Relaxed crystal structures

TaSe2 (P63/mmc), relaxed in r2SCAN+rVV10:
{"group": "P6_3/mmc", "cell": {"a": 3.47, "c": 25.343}, "sites": [["Ta", "2a", 0, 0, 0], ["Ta", "2b", 0, 0, 0.25], ["Se", "4f", "1/3", "2/3", 0.0647], ["Se", "4f", "1/3", "2/3", 0.6847]]}

Ta3Se2 (I4/mmm), relaxed in r2SCAN+rVV10:
{"group": "I4/mmm", "cell": {"a": 3.375, "c": 17.026}, "sites": [["Ta", "2a", 0, 0, 0], ["Ta", "4e", 0, 0, 0.4086], ["Se", "4e", 0, 0, 0.1644]]}

TaSe3 (P21/m), relaxed in r2SCAN+rVV10:
{"group": "P2_1/m", "cell": {"a": 10.499, "b": 3.511, "c": 9.892, "beta": 106.54}, "sites": [["Ta", "2e", 0.1712, 0.25, 0.952], ["Ta", "2e", 0.3072, 0.75, 0.3747], ["Se", "2e", 0.101, 0.75, 0.119], ["Se", "2e", 0.1133, 0.75, 0.7424], ["Se", "2e", 0.3448, 0.75, 0.9218], ["Se", "2e", 0.3681, 0.25, 0.202], ["Se", "2e", 0.1367, 0.25, 0.4206], ["Se", "2e", 0.4148, 0.25, 0.5747]]}

Ta37Se30 (Pm), no spin, relaxed in r2SCAN+rVV10:
{"group": "Pm", "cell": {"a": 23.621, "b": 3.389, "c": 16.955, "beta": 89.15}, "sites": [["Ta", "1b", 0, 0.5, 0.6046], ["Ta", "1a", 0.1255, 0, 0.1513], ["Ta", "1a", 0.2687, 0, 0.1523], ["Ta", "1a", 0.4122, 0, 0.1539], ["Ta", "1a", 0.5547, 0, 0.1566], ["Ta", "1a", 0.6972, 0, 0.1587], ["Ta", "1a", 0.8401, 0, 0.1573], ["Ta", "1a", 0.983, 0, 0.1558], ["Ta", "1b", 0.0536, 0.5, 0.2487], ["Ta", "1b", 0.1971, 0.5, 0.2474], ["Ta", "1b", 0.3399, 0.5, 0.2492], ["Ta", "1b", 0.4823, 0.5, 0.2512], ["Ta", "1b", 0.6247, 0.5, 0.254], ["Ta", "1b", 0.767, 0.5, 0.2547], ["Ta", "1b", 0.9098, 0.5, 0.2515], ["Ta", "1a", 0.1257, 0, 0.3368], ["Ta", "1a", 0.2674, 0, 0.3379], ["Ta", "1a", 0.4097, 0, 0.3398], ["Ta", "1a", 0.5522, 0, 0.3424], ["Ta", "1a", 0.6949, 0, 0.3445], ["Ta", "1a", 0.8371, 0, 0.3434], ["Ta", "1a", 0.9811, 0, 0.3381], ["Ta", "1b", 0.0559, 0.5, 0.4332], ["Ta", "1b", 0.1958, 0.5, 0.4334], ["Ta", "1b", 0.3379, 0.5, 0.4349], ["Ta", "1b", 0.4799, 0.5, 0.437], ["Ta", "1b", 0.6223, 0.5, 0.4396], ["Ta", "1b", 0.7648, 0.5, 0.4411], ["Ta", "1b", 0.9044, 0.5, 0.4375], ["Ta", "1b", -0.0014, 0.5, 0.7965], ["Ta", "1a", 0.122, 0, 0.7916], ["Ta", "1b", 0.2428, 0.5, 0.787], ["Ta", "1a", 0.3761, 0, 0.7874], ["Ta", "1b", 0.4947, 0.5, 0.7968], ["Ta", "1a", 0.6188, 0, 0.8062], ["Ta", "1b", 0.7515, 0.5, 0.8114], ["Ta", "1a", 0.8704, 0, 0.8046], ["Se", "1b", 0.0549, 0.5, 0.0814], ["Se", "1b", 0.1978, 0.5, 0.0793], ["Se", "1b", 0.3416, 0.5, 0.082], ["Se", "1b", 0.4849, 0.5, 0.0833], ["Se", "1b", 0.627, 0.5, 0.0867], ["Se", "1b", 0.7692, 0.5, 0.0873], ["Se", "1b", 0.9113, 0.5, 0.0842], ["Se", "1a", 0.1236, 0, 0.5056], ["Se", "1a", 0.2657, 0, 0.5054], ["Se", "1a", 0.4077, 0, 0.5075], ["Se", "1a", 0.5497, 0, 0.5106], ["Se", "1a", 0.6926, 0, 0.5123], ["Se", "1a", 0.8357, 0, 0.513], ["Se", "1a", 0.9795, 0, 0.4977], ["Se", "1b", 0.0824, 0.5, 0.6924], ["Se", "1a", 0.2046, 0, 0.6881], ["Se", "1b", 0.3305, 0.5, 0.6907], ["Se", "1a", 0.4606, 0, 0.6927], ["Se", "1b", 0.5835, 0.5, 0.7039], ["Se", "1a", 0.7067, 0, 0.7151], ["Se", "1b", 0.8289, 0.5, 0.7058], ["Se", "1a", 0.9486, 0, 0.6934], ["Se", "1b", 0.0811, 0.5, 0.8915], ["Se", "1a", 0.2043, 0, 0.8891], ["Se", "1b", 0.327, 0.5, 0.8815], ["Se", "1a", 0.4507, 0, 0.8952], ["Se", "1b", 0.5741, 0.5, 0.9017], ["Se", "1a", 0.7021, 0, 0.9066], ["Se", "1b", 0.8334, 0.5, 0.9077], ["Se", "1a", 0.9581, 0, 0.8965]]}

Ta37Se30 (Pm), relaxed in r2SCAN+rVV10:
{"group": "Pm", "cell": {"a": 23.63, "b": 3.387, "c": 16.96, "beta": 89.23}, "sites": [["Ta", "1b", 0, 0.5, 0.6046], ["Ta", "1a", 0.1263, 0, 0.1516], ["Ta", "1a", 0.2696, 0, 0.1529], ["Ta", "1a", 0.4132, 0, 0.1547], ["Ta", "1a", 0.5555, 0, 0.1571], ["Ta", "1a", 0.6981, 0, 0.1592], ["Ta", "1a", 0.8411, 0, 0.1574], ["Ta", "1a", 0.984, 0, 0.1558], ["Ta", "1b", 0.0547, 0.5, 0.2487], ["Ta", "1b", 0.1982, 0.5, 0.2478], ["Ta", "1b", 0.3409, 0.5, 0.2498], ["Ta", "1b", 0.4833, 0.5, 0.2519], ["Ta", "1b", 0.6257, 0.5, 0.2545], ["Ta", "1b", 0.7681, 0.5, 0.255], ["Ta", "1b", 0.9108, 0.5, 0.2516], ["Ta", "1a", 0.1268, 0, 0.337], ["Ta", "1a", 0.2685, 0, 0.3385], ["Ta", "1a", 0.4108, 0, 0.3404], ["Ta", "1a", 0.5534, 0, 0.343], ["Ta", "1a", 0.6961, 0, 0.3448], ["Ta", "1a", 0.8383, 0, 0.3435], ["Ta", "1a", 0.9822, 0, 0.338], ["Ta", "1b", 0.0572, 0.5, 0.4332], ["Ta", "1b", 0.1971, 0.5, 0.4338], ["Ta", "1b", 0.3391, 0.5, 0.4356], ["Ta", "1b", 0.4811, 0.5, 0.4376], ["Ta", "1b", 0.6234, 0.5, 0.44], ["Ta", "1b", 0.7662, 0.5, 0.4412], ["Ta", "1b", 0.9057, 0.5, 0.4376], ["Ta", "1b", -0.0018, 0.5, 0.7964], ["Ta", "1a", 0.1223, 0, 0.7918], ["Ta", "1b", 0.2428, 0.5, 0.7874], ["Ta", "1a", 0.3754, 0, 0.7884], ["Ta", "1b", 0.4944, 0.5, 0.7981], ["Ta", "1a", 0.6206, 0, 0.8076], ["Ta", "1b", 0.7481, 0.5, 0.8119], ["Ta", "1a", 0.8723, 0, 0.805], ["Se", "1b", 0.0558, 0.5, 0.0814], ["Se", "1b", 0.1987, 0.5, 0.0798], ["Se", "1b", 0.3426, 0.5, 0.0827], ["Se", "1b", 0.4858, 0.5, 0.0839], ["Se", "1b", 0.6277, 0.5, 0.0872], ["Se", "1b", 0.7701, 0.5, 0.0877], ["Se", "1b", 0.9121, 0.5, 0.0842], ["Se", "1a", 0.1248, 0, 0.5058], ["Se", "1a", 0.2669, 0, 0.5059], ["Se", "1a", 0.409, 0, 0.5081], ["Se", "1a", 0.551, 0, 0.5112], ["Se", "1a", 0.694, 0, 0.5122], ["Se", "1a", 0.8372, 0, 0.5132], ["Se", "1a", 0.9809, 0, 0.4974], ["Se", "1b", 0.0823, 0.5, 0.6927], ["Se", "1a", 0.2047, 0, 0.6883], ["Se", "1b", 0.3306, 0.5, 0.6911], ["Se", "1a", 0.4604, 0, 0.694], ["Se", "1b", 0.5836, 0.5, 0.7058], ["Se", "1a", 0.7068, 0, 0.7136], ["Se", "1b", 0.8282, 0.5, 0.7083], ["Se", "1a", 0.9485, 0, 0.6931], ["Se", "1b", 0.0811, 0.5, 0.8914], ["Se", "1a", 0.2044, 0, 0.8895], ["Se", "1b", 0.3269, 0.5, 0.8826], ["Se", "1a", 0.4506, 0, 0.8963], ["Se", "1b", 0.5745, 0.5, 0.9025], ["Se", "1a", 0.7028, 0, 0.9096], ["Se", "1b", 0.8327, 0.5, 0.9063], ["Se", "1a", 0.9588, 0, 0.8975]]}

Ta2Se (P4/nmm), relaxed in r2SCAN+D4:
{"group": "P4/nmm", "origin": 2, "cell": {"a": 3.37, "c": 10.081}, "sites": [["Ta", "2c", 0.25, 0.25, 0.0757], ["Ta", "2c", 0.25, 0.25, 0.7627], ["Se", "2c", 0.25, 0.25, 0.3575]]}

Ta5Se2 (I4/mmm), relaxed in r2SCAN+rVV10:
{"group": "I4/mmm", "cell": {"a": 3.353, "c": 23.381}, "sites": [["Ta", "2a", 0, 0, 0], ["Ta", "4e", 0, 0, 0.4317], ["Ta", "4e", 0, 0, 0.1377], ["Se", "4e", 0, 0, 0.3098]]}
